Relaxed structures: InSe on GaS

In the stack, the two sheets are strained by up to about 3% to share a cell.

The stack (Ga8In6S8Se6), relaxed in r2SCAN+rVV10:
28
Lattice="7.0492 0 0 -3.5246 6.1048 0 0 0 27.3964" pbc="T T F"
S 0.001 2.035 6.979
S 3.525 2.035 6.975
S -1.762 5.086 6.976
S 1.761 5.088 6.977
Ga 3.523 0.001 8.077
Ga 1.765 3.053 8.076
Ga 5.286 3.052 8.077
Ga 3.525 6.103 8.076
Ga 3.52 0.003 10.516
Ga 1.768 3.055 10.513
Ga 5.286 3.051 10.514
Ga 3.525 6.102 10.512
S 0.009 2.034 11.604
S 3.526 2.036 11.627
S -1.766 5.082 11.618
S 1.756 5.094 11.613
Se 2.663 0.175 15.082
Se -0.875 2.207 15.094
Se 2.665 4.233 15.084
In 0.312 0.168 16.331
In 3.832 2.205 16.337
In 0.31 4.241 16.332
In 0.311 0.17 19.129
In 3.834 2.204 19.128
In 0.31 4.24 19.129
Se 2.66 0.169 20.375
Se -0.865 2.204 20.373
Se 2.659 4.241 20.373
